Relaxed structures from a DFT study of Cr in place of Al at the 180° domain wall on (11-20) in wurtzite AlN

They can include metastable forms and reference structures, such as a clean host or a free molecule. Learned potentials proposed many of the starting structures, and made any amorphous part.

The defect with the wall at one place (Al119CrN120, net moment 3 μB), relaxed in r2SCAN+rVV10:
240
Lattice="9.9454 0 0 0 10.7515 0 -0.0003 2.6871 23.3518" pbc="T T T"
N 2.796 2.966 0.816
Al 4.71 2.978 0.822
N 7.768 2.966 0.816
Al 9.683 2.978 0.821
N 0.309 4.741 0.815
Al 2.224 4.729 0.821
N 5.282 4.741 0.816
Al 7.196 4.73 0.821
N 2.796 8.342 0.816
N 7.768 8.342 0.817
Al 4.711 8.353 0.821
Al 9.683 8.354 0.821
N 0.309 10.117 0.812
Al 2.224 10.105 0.82
N 5.282 10.117 0.815
Al 7.196 10.105 0.82
N 2.808 0.273 2.345
Al 4.697 0.271 2.342
N 7.78 0.273 2.345
Al 9.67 0.271 2.337
N 0.321 2.056 2.345
Al 2.211 2.058 2.342
N 5.293 2.057 2.347
Al 7.184 2.058 2.342
N 2.807 5.648 2.348
Al 4.697 5.646 2.343
N 7.78 5.648 2.348
Al 9.67 5.646 2.341
N 0.321 7.431 2.345
Al 2.211 7.433 2.341
N 5.293 7.432 2.347
Al 7.184 7.433 2.342
N 2.804 2.955 3.896
Al 4.701 2.956 3.899
N 7.776 2.955 3.896
Al 9.674 2.956 3.896
N 0.317 4.747 3.894
Al 2.215 4.746 3.898
N 5.29 4.747 3.897
Al 7.187 4.746 3.898
N 2.804 8.33 3.895
Al 4.701 8.331 3.898
N 7.777 8.33 3.895
Al 9.675 8.33 3.894
N 0.318 10.121 3.885
Al 2.216 10.122 3.894
N 5.29 10.123 3.894
Al 7.187 10.121 3.894
N 0.319 2.056 5.444
Al 2.217 2.057 5.447
N 5.291 2.058 5.449
Al 7.189 2.058 5.447
N 2.805 5.641 5.449
Al 4.702 5.641 5.449
N 7.777 5.641 5.449
Al 9.675 5.639 5.446
N 0.319 7.43 5.441
Al 2.217 7.433 5.446
N 5.292 7.433 5.448
Al 7.19 7.433 5.447
N 2.808 11.018 5.442
Al 4.704 11.017 5.447
N 7.777 11.019 5.443
Al 9.675 11.017 5.43
Al 9.675 2.95 6.995
N 2.804 2.951 7.001
Al 4.701 2.953 7
N 7.777 2.951 7
N 0.318 4.738 6.995
Al 2.216 4.742 6.998
N 5.29 4.745 7.002
Al 7.187 4.742 6.997
N 2.805 8.327 6.998
Al 4.703 8.329 6.998
N 7.78 8.328 6.998
Al 9.679 8.326 6.99
N 0.322 10.119 6.968
Al 2.219 10.12 6.99
N 5.294 10.12 6.999
Al 7.19 10.119 6.992
N 2.81 5.64 8.55
N 7.779 5.641 8.549
Al 9.67 5.632 8.546
N 0.325 7.405 8.531
N 5.298 7.428 8.549
Al 7.187 7.427 8.55
N 2.822 11.023 8.538
N 7.785 11.021 8.542
Al 9.675 11.013 8.514
N 0.321 2.05 8.553
Al 2.214 2.053 8.556
N 5.296 2.056 8.555
Al 7.186 2.056 8.555
Al 4.699 5.641 8.557
Al 2.216 7.425 8.55
Al 4.708 11.021 8.553
N 0.357 10.044 9.963
Al 2.236 10.085 10.05
N 2.791 2.962 10.085
Al 4.706 2.972 10.083
N 7.765 2.964 10.083
Al 9.682 2.983 10.078
N 0.308 4.745 10.083
Al 2.223 4.728 10.08
N 5.281 4.737 10.089
Al 7.196 4.729 10.079
N 2.812 8.326 10.076
Al 4.722 8.346 10.079
N 7.773 8.331 10.078
Al 9.687 8.315 10.054
N 5.298 10.114 10.086
Al 7.211 10.097 10.068
Al 2.869 2.036 11.72
N 4.802 2.041 11.719
Al 7.866 2.068 11.734
Al 0.408 5.664 11.727
N 2.324 5.652 11.717
Al 5.384 5.664 11.724
N 7.3 5.653 11.717
Al 2.899 7.416 11.719
N 4.816 7.428 11.719
Al 7.87 7.42 11.724
N 9.786 7.434 11.716
Cr 0.301 11.005 11.665
N 2.293 11.013 11.687
Al 5.402 11.039 11.719
N 7.352 11.026 11.71
N 9.768 2.13 11.752
Al 5.381 2.961 13.249
Al 2.907 4.751 13.247
N 2.313 8.336 13.247
Al 5.389 8.338 13.245
Al 2.887 10.127 13.238
N 4.793 10.129 13.24
Al 0.427 2.975 13.274
N 2.316 2.963 13.255
N 7.27 2.968 13.259
N 4.797 4.749 13.251
Al 7.881 4.752 13.251
N 9.772 4.762 13.265
Al 0.423 8.334 13.254
N 7.279 8.338 13.251
Al 7.875 10.122 13.274
N 9.752 10.107 13.336
Al 2.904 2.066 14.807
N 4.798 2.068 14.805
Al 7.872 2.068 14.809
N 9.77 2.074 14.818
N 2.317 5.649 14.803
Al 5.389 5.65 14.803
N 7.286 5.65 14.803
Al 0.419 5.655 14.812
Al 2.904 7.442 14.804
N 4.801 7.443 14.801
Al 7.876 7.441 14.806
N 9.773 7.441 14.809
Al 0.422 11.038 14.824
N 2.319 11.026 14.801
Al 5.378 11.027 14.804
N 7.273 11.03 14.809
Al 0.415 2.966 16.365
N 2.314 2.963 16.357
Al 5.389 2.962 16.356
N 7.286 2.965 16.359
Al 2.904 4.755 16.355
N 4.801 4.754 16.354
Al 7.875 4.756 16.356
N 9.773 4.757 16.36
Al 0.415 8.343 16.357
N 2.313 8.338 16.353
Al 5.39 8.338 16.353
N 7.288 8.34 16.354
Al 2.902 10.13 16.355
N 4.798 10.128 16.355
Al 7.876 10.133 16.358
N 9.774 10.135 16.373
Al 2.904 2.067 17.908
N 4.801 2.065 17.907
Al 7.876 2.067 17.909
N 9.773 2.067 17.913
Al 5.39 5.65 17.906
Al 0.417 5.652 17.91
N 2.316 5.651 17.907
N 7.287 5.652 17.907
Al 2.903 7.443 17.906
N 4.801 7.442 17.905
Al 7.877 7.443 17.907
N 9.774 7.443 17.908
Al 0.418 11.027 17.917
N 2.316 11.027 17.908
Al 5.389 11.025 17.906
N 7.286 11.027 17.909
Al 0.419 2.963 19.46
N 2.316 2.961 19.459
Al 5.391 2.962 19.456
N 7.288 2.962 19.46
Al 2.905 4.753 19.456
N 4.803 4.753 19.457
Al 7.878 4.753 19.456
N 9.775 4.755 19.46
Al 0.418 8.338 19.457
N 2.316 8.337 19.458
Al 5.391 8.337 19.455
N 7.289 8.337 19.459
Al 2.905 10.128 19.456
N 4.803 10.129 19.458
Al 7.877 10.129 19.457
N 9.775 10.129 19.464
Al 0.423 5.651 21.013
N 2.313 5.652 21.007
Al 5.395 5.65 21.012
N 7.285 5.652 21.008
Al 2.909 7.438 21.011
N 4.799 7.436 21.006
Al 7.882 7.438 21.012
N 9.772 7.436 21.007
Al 0.423 11.027 21.015
N 2.313 11.028 21.008
Al 5.395 11.026 21.012
N 7.285 11.028 21.008
Al 2.909 12.813 21.012
N 4.799 12.811 21.006
Al 7.881 12.813 21.012
N 9.772 12.812 21.008
Al 0.41 2.98 22.532
N 2.325 2.968 22.538
Al 5.382 2.979 22.532
N 7.297 2.967 22.538
Al 2.896 4.731 22.532
N 4.811 4.742 22.537
Al 7.868 4.731 22.532
N 9.784 4.742 22.538
N 2.325 8.343 22.538
N 7.297 8.343 22.538
Al 0.41 8.355 22.533
Al 5.382 8.354 22.533
Al 2.897 10.106 22.532
N 4.811 10.118 22.537
Al 7.868 10.106 22.533
N 9.783 10.117 22.539

The defect with the wall at one place (Al119CrN120, net moment 3 μB), relaxed in r2SCAN+rVV10:
240
Lattice="9.9454 0 0 0 10.7515 0 -0.0003 2.6871 23.3518" pbc="T T T"
N 2.803 2.968 0.816
Al 4.718 2.98 0.822
N 7.775 2.968 0.816
Al 9.69 2.98 0.821
N 0.316 4.743 0.818
Al 2.231 4.731 0.823
N 5.289 4.743 0.818
Al 7.203 4.731 0.823
N 2.803 8.344 0.818
N 7.775 8.344 0.818
Al 4.718 8.355 0.823
Al 9.69 8.356 0.824
N 0.316 10.118 0.816
Al 2.231 10.107 0.822
N 5.288 10.119 0.817
Al 7.203 10.107 0.822
N 2.815 0.277 2.346
Al 4.705 0.275 2.343
N 7.787 0.277 2.347
Al 9.677 0.276 2.34
N 0.328 2.061 2.345
Al 2.218 2.062 2.342
N 5.301 2.061 2.348
Al 7.191 2.062 2.343
N 2.814 5.653 2.348
Al 4.705 5.651 2.344
N 7.787 5.653 2.348
Al 9.677 5.652 2.342
N 0.328 7.436 2.349
Al 2.218 7.438 2.344
N 5.3 7.436 2.349
Al 7.191 7.438 2.345
N 2.811 2.962 3.894
Al 4.709 2.962 3.898
N 7.783 2.962 3.895
Al 9.681 2.964 3.895
N 0.325 4.755 3.895
Al 2.222 4.754 3.899
N 5.297 4.754 3.898
Al 7.195 4.753 3.899
N 2.811 8.337 3.897
Al 4.708 8.338 3.9
N 7.783 8.337 3.897
Al 9.681 8.339 3.898
N 0.325 10.13 3.89
Al 2.222 10.129 3.897
N 5.297 10.129 3.897
Al 7.194 10.129 3.898
N 0.326 2.068 5.441
Al 2.224 2.067 5.445
N 5.299 2.066 5.448
Al 7.196 2.067 5.447
N 2.812 5.652 5.448
Al 4.71 5.65 5.449
N 7.784 5.651 5.448
Al 9.682 5.652 5.445
N 0.326 7.443 5.447
Al 2.223 7.443 5.449
Al 7.196 7.443 5.45
N 2.814 11.027 5.445
Al 4.711 11.025 5.448
N 7.784 11.027 5.447
Al 9.682 11.028 5.438
N 5.298 7.442 5.45
N 2.814 2.965 6.996
Al 4.711 2.963 6.999
N 7.786 2.963 6.997
Al 9.685 2.966 6.99
N 0.326 4.757 6.995
Al 2.224 4.756 6.999
N 5.299 4.755 7.001
Al 7.196 4.755 7
N 2.812 8.341 7.001
Al 4.71 8.338 7.002
N 7.786 8.339 7.002
Al 9.685 8.344 6.998
N 0.326 10.135 6.982
Al 2.224 10.133 6.997
N 5.301 10.128 7
Al 7.198 10.13 7
N 0.33 2.074 8.537
Al 2.228 2.068 8.545
N 5.302 2.068 8.549
Al 7.196 2.067 8.547
Al 9.681 5.655 8.543
N 0.327 7.441 8.546
Al 2.224 7.441 8.549
N 2.827 11.03 8.545
Al 9.678 11.038 8.53
N 2.814 5.65 8.552
Al 4.711 5.65 8.552
N 7.783 5.649 8.552
N 5.299 7.443 8.554
Al 7.196 7.442 8.551
Al 4.722 11.027 8.551
N 7.781 11.027 8.554
N 0.348 10.108 10.017
N 2.829 2.968 10.096
Al 4.718 2.961 10.106
N 7.783 2.963 10.1
Al 9.673 2.975 10.081
N 5.303 4.749 10.104
N 0.328 4.762 10.091
Al 2.218 4.752 10.104
Al 7.193 4.751 10.108
N 2.82 8.338 10.104
Al 4.711 8.338 10.11
N 7.786 8.336 10.107
Al 9.677 8.334 10.101
Al 2.225 10.122 10.08
N 5.307 10.129 10.115
Al 7.213 10.127 10.117
N 5.298 2.04 11.635
Al 7.232 2.035 11.635
N 0.331 2.128 11.603
Al 2.234 2.068 11.621
N 2.799 5.653 11.638
Al 4.715 5.664 11.631
N 7.776 5.652 11.638
Al 9.692 5.665 11.628
N 0.314 7.434 11.638
Al 2.23 7.42 11.631
N 5.284 7.428 11.636
Al 7.201 7.416 11.636
N 2.748 11.026 11.645
Al 4.698 11.039 11.636
N 7.806 11.013 11.668
Cr 9.8 11.004 11.688
Al 0.418 2.983 13.277
N 2.334 2.964 13.272
Al 5.394 2.971 13.272
N 7.309 2.962 13.27
Al 2.904 4.729 13.275
N 4.819 4.736 13.266
Al 7.877 4.728 13.275
N 9.792 4.745 13.272
Al 0.413 8.316 13.301
N 2.327 8.331 13.277
Al 5.378 8.346 13.275
N 7.288 8.326 13.279
Al 2.889 10.097 13.287
N 4.801 10.114 13.269
Al 7.864 10.085 13.305
N 9.743 10.046 13.392
Al 2.914 2.056 14.799
N 4.804 2.056 14.8
Al 7.886 2.052 14.799
N 9.779 2.05 14.802
Al 0.43 5.632 14.808
N 2.321 5.641 14.806
Al 5.4 5.641 14.797
N 7.29 5.639 14.805
Al 2.913 7.427 14.805
N 4.802 7.427 14.806
Al 7.884 7.425 14.805
N 9.775 7.405 14.824
Al 0.425 11.013 14.841
N 2.315 11.021 14.813
Al 5.392 11.02 14.802
N 7.278 11.023 14.817
Al 0.425 2.95 16.36
N 2.322 2.951 16.355
Al 5.398 2.953 16.354
N 7.296 2.95 16.354
Al 2.913 4.742 16.358
N 4.81 4.744 16.353
Al 7.884 4.742 16.357
N 9.782 4.737 16.36
Al 0.421 8.326 16.364
N 2.32 8.327 16.357
Al 5.397 8.328 16.357
N 7.294 8.327 16.357
Al 2.91 10.118 16.363
N 4.806 10.12 16.356
Al 7.881 10.12 16.365
N 9.778 10.119 16.387
Al 0.424 5.638 17.909
N 2.323 5.641 17.906
Al 5.397 5.64 17.906
N 7.295 5.641 17.906
Al 2.91 7.433 17.909
N 4.808 7.433 17.907
Al 7.883 7.433 17.909
N 9.781 7.429 17.914
Al 0.425 11.017 17.925
N 2.323 11.018 17.912
Al 5.396 11.017 17.908
N 7.292 11.018 17.913
Al 2.911 12.81 17.908
N 4.809 12.809 17.905
Al 7.883 12.809 17.908
N 9.781 12.807 17.911
Al 0.426 2.955 19.459
N 2.324 2.954 19.459
Al 5.399 2.955 19.456
N 7.296 2.954 19.459
Al 2.913 4.746 19.457
N 4.81 4.747 19.458
Al 7.885 4.746 19.457
N 9.782 4.746 19.461
Al 0.425 8.33 19.461
N 2.323 8.33 19.46
Al 5.398 8.33 19.457
N 7.296 8.329 19.46
Al 2.913 10.121 19.461
N 4.81 10.122 19.461
Al 7.884 10.121 19.461
N 9.782 10.121 19.471
Al 0.43 5.646 21.013
N 2.32 5.647 21.007
Al 5.402 5.646 21.012
N 7.293 5.647 21.007
Al 2.916 7.433 21.014
N 4.806 7.431 21.008
Al 7.889 7.433 21.014
N 9.779 7.431 21.011
Al 0.43 11.022 21.019
N 2.32 11.024 21.01
Al 5.402 11.022 21.014
N 7.292 11.024 21.01
Al 2.916 12.809 21.013
N 4.807 12.807 21.007
Al 7.888 12.809 21.013
N 9.779 12.807 21.009
Al 0.417 2.978 22.533
N 2.332 2.966 22.538
Al 5.389 2.977 22.533
N 7.304 2.966 22.538
Al 2.904 4.729 22.534
N 4.818 4.741 22.539
Al 7.875 4.729 22.534
N 9.79 4.74 22.539
N 2.332 8.341 22.539
N 7.304 8.341 22.539
Al 0.417 8.353 22.535
Al 5.389 8.353 22.534
Al 2.904 10.104 22.536
N 4.818 10.116 22.54
Al 7.875 10.104 22.536
N 9.79 10.116 22.543

The defect with the wall at one place (Al119CrN120, net moment 3 μB), relaxed in r2SCAN+rVV10:
240
Lattice="9.9454 0 0 0 10.7515 0 -0.0003 2.6871 23.3518" pbc="T T T"
N 2.802 2.967 0.817
Al 4.717 2.979 0.823
N 7.774 2.967 0.817
Al 9.69 2.979 0.822
N 0.316 4.742 0.818
Al 2.231 4.73 0.823
N 5.288 4.742 0.818
Al 7.203 4.73 0.824
N 2.802 8.342 0.818
N 7.774 8.342 0.818
Al 4.717 8.354 0.824
Al 9.689 8.355 0.824
N 0.316 10.118 0.818
Al 2.231 10.106 0.823
N 5.288 10.118 0.818
Al 7.203 10.106 0.824
N 2.813 0.276 2.349
Al 4.704 0.274 2.345
N 7.785 0.276 2.349
Al 9.676 0.275 2.343
N 0.327 2.06 2.348
Al 2.217 2.061 2.344
N 5.299 2.06 2.349
Al 7.19 2.061 2.344
Al 4.704 5.65 2.344
N 2.813 5.652 2.349
N 7.786 5.652 2.349
Al 9.676 5.65 2.343
N 0.327 7.436 2.35
Al 2.217 7.437 2.345
Al 7.19 7.437 2.345
N 5.299 7.436 2.35
N 2.809 2.961 3.897
Al 4.707 2.961 3.9
N 7.782 2.961 3.897
Al 9.679 2.962 3.898
N 0.323 4.754 3.897
Al 2.22 4.752 3.9
N 5.295 4.753 3.898
Al 7.193 4.752 3.9
N 2.809 8.336 3.898
Al 4.707 8.337 3.901
N 7.781 8.336 3.898
Al 9.679 8.338 3.9
N 0.323 10.129 3.897
Al 2.22 10.128 3.9
N 5.295 10.129 3.899
Al 7.193 10.128 3.901
N 0.324 2.066 5.446
Al 2.221 2.066 5.448
N 5.296 2.065 5.45
Al 7.194 2.066 5.449
Al 4.707 5.649 5.449
N 2.81 5.651 5.449
N 7.782 5.65 5.449
Al 9.68 5.651 5.447
N 2.81 11.026 5.45
N 7.782 11.026 5.45
Al 9.68 11.026 5.446
N 0.323 7.443 5.45
Al 2.221 7.442 5.45
N 5.296 7.441 5.451
Al 7.194 7.442 5.451
Al 4.708 11.025 5.45
N 2.81 2.962 6.999
Al 4.707 2.962 7
N 7.783 2.962 7
Al 9.681 2.964 6.995
N 0.323 4.755 6.996
Al 2.221 4.754 7
N 5.296 4.753 7.001
Al 7.193 4.754 7
N 2.809 8.339 7.002
Al 4.707 8.338 7.002
N 7.783 8.339 7.002
Al 9.681 8.343 7.002
N 0.323 10.134 6.997
Al 2.22 10.131 7.001
N 5.297 10.129 7.003
Al 7.194 10.13 7.002
N 0.324 2.071 8.547
Al 9.678 5.657 8.543
N 0.323 7.443 8.549
Al 9.676 11.034 8.549
Al 2.222 2.067 8.552
N 5.297 2.065 8.551
Al 7.193 2.067 8.552
Al 4.708 5.65 8.553
N 2.811 5.651 8.55
N 7.78 5.652 8.55
Al 2.22 7.442 8.553
N 5.297 7.442 8.553
Al 7.194 7.443 8.553
N 2.815 11.027 8.553
Al 4.712 11.025 8.554
N 7.78 11.026 8.556
N 2.818 2.964 10.098
Al 4.712 2.963 10.101
N 7.774 2.966 10.101
Al 9.67 2.986 10.082
N 0.322 4.773 10.089
Al 2.218 4.755 10.099
N 5.295 4.755 10.105
Al 7.191 4.757 10.101
N 2.815 8.331 10.109
Al 4.711 8.334 10.106
N 7.779 8.333 10.11
Al 9.676 8.326 10.109
N 0.34 10.101 10.061
Al 2.231 10.12 10.095
N 5.292 10.131 10.113
Al 7.2 10.128 10.109
N 0.339 2.167 11.631
Al 2.223 2.086 11.655
N 5.296 2.058 11.656
Al 7.194 2.067 11.659
N 2.811 5.646 11.656
Al 4.701 5.647 11.661
N 7.786 5.646 11.657
Al 9.678 5.644 11.657
N 0.328 7.427 11.659
Al 2.219 7.433 11.662
N 5.301 7.431 11.656
Al 7.189 7.431 11.663
N 2.777 11.028 11.667
Al 4.693 11.025 11.667
N 7.774 11.027 11.669
Cr 9.742 11.033 11.694
N 2.805 2.969 13.194
Al 4.72 2.978 13.187
N 7.77 2.967 13.194
Al 9.682 3 13.189
Al 2.23 4.732 13.187
N 5.286 4.742 13.189
Al 7.2 4.731 13.186
N 0.315 4.755 13.197
N 2.817 8.328 13.19
Al 4.727 8.345 13.187
N 7.763 8.324 13.2
Al 9.677 8.309 13.199
Al 2.238 10.084 13.208
N 5.284 10.116 13.191
Al 7.208 10.093 13.193
N 0.329 10.033 13.272
Al 2.906 2.04 14.827
Al 7.875 2.034 14.826
N 9.793 2.045 14.815
N 4.822 2.051 14.822
N 2.335 5.649 14.827
N 7.299 5.641 14.828
Al 0.418 5.657 14.839
Al 5.387 5.658 14.831
Al 2.909 7.411 14.83
N 4.824 7.425 14.827
Al 7.866 7.404 14.84
N 9.776 7.405 14.842
N 2.337 11.027 14.831
Al 5.39 11.037 14.83
N 7.306 11.02 14.827
Al 0.422 11.029 14.854
Al 0.431 2.95 16.35
N 2.321 2.955 16.355
Al 5.405 2.954 16.351
N 7.296 2.952 16.356
Al 2.917 4.741 16.353
N 4.807 4.739 16.358
Al 7.889 4.738 16.353
N 9.78 4.733 16.36
Al 0.428 8.328 16.352
N 2.32 8.333 16.354
Al 5.403 8.331 16.355
N 7.292 8.332 16.363
Al 2.919 10.118 16.357
N 4.809 10.118 16.358
Al 7.889 10.117 16.357
N 9.778 10.115 16.374
Al 0.427 5.639 17.91
N 2.325 5.64 17.906
Al 5.4 5.641 17.909
N 7.298 5.639 17.906
Al 2.912 7.433 17.908
N 4.81 7.433 17.907
Al 7.887 7.431 17.912
N 9.785 7.431 17.91
Al 0.428 11.016 17.918
N 2.326 11.017 17.909
Al 5.4 11.018 17.91
N 7.297 11.016 17.909
Al 2.914 12.809 17.909
N 4.812 12.809 17.906
Al 7.887 12.807 17.909
N 9.785 12.807 17.906
Al 0.428 2.954 19.456
N 2.325 2.954 19.458
Al 5.4 2.954 19.456
N 7.298 2.953 19.458
Al 2.914 4.746 19.457
N 4.812 4.746 19.459
Al 7.886 4.745 19.457
N 9.784 4.745 19.46
Al 0.427 8.329 19.458
N 2.325 8.329 19.459
Al 5.4 8.33 19.457
N 7.298 8.329 19.46
Al 2.914 10.121 19.459
N 4.812 10.122 19.46
Al 7.886 10.121 19.459
N 9.784 10.121 19.465
Al 0.431 5.645 21.013
N 2.321 5.647 21.007
Al 5.403 5.645 21.013
N 7.294 5.647 21.008
Al 2.917 7.432 21.013
N 4.807 7.431 21.009
Al 7.89 7.432 21.014
N 9.78 7.43 21.01
Al 0.431 11.021 21.016
N 2.321 11.023 21.009
Al 5.403 11.021 21.014
N 7.294 11.023 21.009
Al 2.917 12.808 21.013
N 4.808 12.807 21.008
Al 7.89 12.808 21.013
N 9.78 12.807 21.008
Al 0.417 2.977 22.534
N 2.332 2.964 22.539
Al 5.39 2.976 22.534
N 7.305 2.964 22.539
Al 2.904 4.728 22.534
N 4.819 4.74 22.54
Al 7.876 4.728 22.534
N 9.791 4.74 22.54
N 2.332 8.34 22.539
N 7.305 8.34 22.539
Al 0.417 8.352 22.535
Al 5.39 8.352 22.534
Al 2.904 10.104 22.535
N 4.819 10.116 22.54
Al 7.876 10.104 22.536
N 9.791 10.116 22.542

The defect with the wall at one place (Al119CrN120, net moment 3 μB), relaxed in r2SCAN+rVV10:
240
Lattice="9.9454 0 0 0 10.7515 0 -0.0003 2.6871 23.3518" pbc="T T T"
N 2.802 2.968 0.817
Al 4.717 2.979 0.823
N 7.774 2.968 0.817
Al 9.689 2.98 0.822
N 0.316 4.743 0.818
Al 2.231 4.731 0.823
N 5.288 4.743 0.818
Al 7.203 4.731 0.823
N 2.802 8.343 0.818
N 7.774 8.343 0.819
Al 4.717 8.355 0.824
Al 9.689 8.355 0.824
N 0.316 10.118 0.815
Al 2.231 10.106 0.822
N 5.288 10.118 0.817
Al 7.202 10.106 0.822
N 2.813 0.276 2.347
Al 4.703 0.274 2.343
N 7.785 0.276 2.346
Al 9.675 0.274 2.338
N 0.326 2.06 2.346
Al 2.217 2.061 2.342
N 5.299 2.059 2.349
Al 7.189 2.061 2.343
Al 4.703 5.649 2.344
Al 9.676 5.65 2.343
N 2.813 5.651 2.349
N 7.785 5.651 2.349
N 0.326 7.434 2.348
Al 2.217 7.436 2.344
N 5.299 7.435 2.349
Al 7.189 7.436 2.344
N 2.809 2.959 3.896
Al 4.706 2.96 3.899
N 7.781 2.959 3.896
Al 9.679 2.961 3.896
N 0.322 4.752 3.896
Al 2.22 4.751 3.899
N 5.295 4.751 3.898
Al 7.192 4.751 3.899
N 2.808 8.335 3.897
Al 4.706 8.335 3.9
N 7.781 8.334 3.897
Al 9.679 8.336 3.897
N 0.322 10.127 3.887
Al 2.22 10.126 3.896
N 5.294 10.127 3.896
Al 7.191 10.126 3.896
N 0.323 2.064 5.443
Al 2.221 2.063 5.446
N 5.295 2.063 5.449
Al 7.193 2.063 5.447
N 2.809 5.648 5.449
Al 4.707 5.647 5.449
N 7.781 5.647 5.449
Al 9.679 5.647 5.447
N 0.322 7.438 5.446
Al 2.22 7.439 5.448
N 5.295 7.438 5.45
Al 7.193 7.439 5.448
N 2.81 11.024 5.445
Al 4.707 11.022 5.447
N 7.78 11.024 5.444
Al 9.678 11.024 5.433
N 2.809 2.959 6.998
Al 4.707 2.959 7
N 7.782 2.959 6.999
Al 9.68 2.96 6.993
N 0.323 4.749 6.996
Al 7.192 4.75 7
Al 2.221 4.75 7
N 5.295 4.75 7.001
N 2.807 8.335 7.001
Al 4.705 8.334 7.001
N 7.782 8.334 7
Al 9.681 8.337 6.996
N 0.322 10.128 6.973
Al 2.218 10.128 6.994
N 5.295 10.125 6.998
Al 7.191 10.125 6.994
N 0.324 2.065 8.543
Al 2.222 2.064 8.55
Al 9.678 5.642 8.547
N 0.323 7.428 8.543
Al 7.192 7.436 8.55
N 2.818 11.026 8.544
Al 4.713 11.023 8.549
N 7.774 11.023 8.543
Al 9.67 11.028 8.518
N 5.297 2.064 8.552
Al 7.192 2.063 8.55
N 2.81 5.644 8.553
Al 4.707 5.645 8.554
N 7.78 5.644 8.553
Al 2.22 7.435 8.551
N 5.295 7.437 8.553
N 0.335 10.097 10.002
N 2.815 2.959 10.103
Al 4.713 2.957 10.105
N 7.779 2.957 10.105
Al 9.675 2.959 10.095
N 0.322 4.754 10.102
Al 2.22 4.751 10.105
N 5.297 4.75 10.108
Al 7.194 4.75 10.107
N 2.811 8.329 10.105
Al 4.71 8.33 10.107
N 7.779 8.329 10.104
Al 9.674 8.318 10.09
Al 2.228 10.119 10.081
N 5.292 10.126 10.108
Al 7.199 10.125 10.099
N 0.339 2.12 11.657
Al 2.231 2.075 11.658
N 5.293 2.055 11.66
Al 7.202 2.056 11.658
N 2.806 5.645 11.66
Al 4.705 5.645 11.658
N 7.783 5.644 11.661
Al 9.681 5.645 11.659
N 0.319 7.447 11.662
Al 2.22 7.439 11.66
N 5.296 7.437 11.661
Al 7.194 7.436 11.659
N 2.77 11.012 11.663
Al 4.696 11.017 11.66
N 7.777 11.009 11.662
Cr 9.754 10.991 11.665
N 2.819 2.962 13.215
Al 4.709 2.959 13.218
N 7.784 2.958 13.213
Al 9.673 2.96 13.227
N 0.326 4.748 13.215
Al 2.217 4.748 13.218
N 5.3 4.746 13.21
Al 7.191 4.745 13.216
N 2.817 8.33 13.216
Al 4.707 8.332 13.218
N 7.783 8.33 13.217
Al 9.672 8.317 13.241
Al 2.225 10.114 13.249
N 5.297 10.121 13.211
Al 7.196 10.119 13.227
N 0.345 10.083 13.331
Al 2.233 2.043 14.743
Al 7.203 2.041 14.743
N 5.292 2.057 14.746
N 7.773 5.647 14.747
N 2.805 5.65 14.745
Al 4.719 5.663 14.739
Al 9.688 5.656 14.747
Al 2.23 7.413 14.745
N 5.288 7.427 14.746
Al 7.202 7.411 14.745
Al 4.728 11.043 14.745
N 0.317 2.054 14.753
N 0.316 7.412 14.76
N 2.819 11.038 14.754
N 7.765 11.026 14.76
Al 9.679 11.045 14.78
Al 0.42 2.977 16.389
N 2.334 2.966 16.379
Al 5.391 2.977 16.384
N 7.305 2.963 16.38
Al 2.906 4.729 16.383
N 4.821 4.741 16.377
Al 7.874 4.726 16.386
N 9.789 4.737 16.383
N 2.332 8.345 16.377
N 7.303 8.335 16.38
Al 0.415 8.356 16.386
Al 5.389 8.35 16.384
Al 2.909 10.108 16.386
N 4.825 10.116 16.381
Al 7.867 10.101 16.396
N 9.778 10.116 16.408
Al 2.917 2.06 17.906
Al 0.43 5.647 17.906
Al 5.403 5.647 17.905
N 7.293 5.648 17.911
N 2.321 5.65 17.908
Al 2.915 7.436 17.905
N 4.806 7.433 17.91
Al 7.891 7.433 17.907
N 9.781 7.432 17.913
Al 0.43 11.023 17.919
N 2.322 11.026 17.912
Al 5.402 11.024 17.91
N 7.29 11.026 17.919
N 4.807 12.809 17.91
Al 7.89 12.81 17.908
N 9.781 12.809 17.914
Al 0.428 2.96 19.461
N 2.326 2.958 19.46
Al 5.401 2.959 19.459
N 7.298 2.957 19.46
Al 2.914 4.749 19.459
Al 7.887 4.748 19.46
N 4.812 4.751 19.459
N 9.785 4.751 19.46
Al 0.427 8.334 19.462
N 2.325 8.333 19.459
Al 5.4 8.334 19.459
N 7.298 8.332 19.46
Al 2.914 10.124 19.462
N 4.811 10.126 19.462
Al 7.887 10.124 19.464
N 9.784 10.126 19.47
Al 0.43 5.648 21.013
Al 5.403 5.648 21.013
N 7.293 5.65 21.009
N 2.321 5.65 21.008
Al 2.917 7.436 21.013
N 4.807 7.433 21.009
Al 7.889 7.435 21.014
N 9.78 7.433 21.01
Al 0.431 11.024 21.018
N 2.321 11.026 21.011
Al 5.403 11.024 21.015
N 7.293 11.026 21.012
Al 2.917 12.812 21.013
N 4.807 12.809 21.008
Al 7.889 12.811 21.014
N 9.78 12.809 21.01
Al 0.417 2.979 22.534
N 2.332 2.967 22.539
Al 5.389 2.978 22.534
N 7.304 2.967 22.539
Al 2.904 4.73 22.534
N 4.818 4.742 22.539
Al 7.876 4.73 22.534
N 9.791 4.742 22.539
N 2.332 8.342 22.54
N 7.304 8.342 22.54
Al 0.417 8.354 22.535
Al 5.389 8.354 22.535
Al 2.904 10.105 22.536
N 4.818 10.117 22.541
Al 7.876 10.105 22.537
N 9.791 10.117 22.543
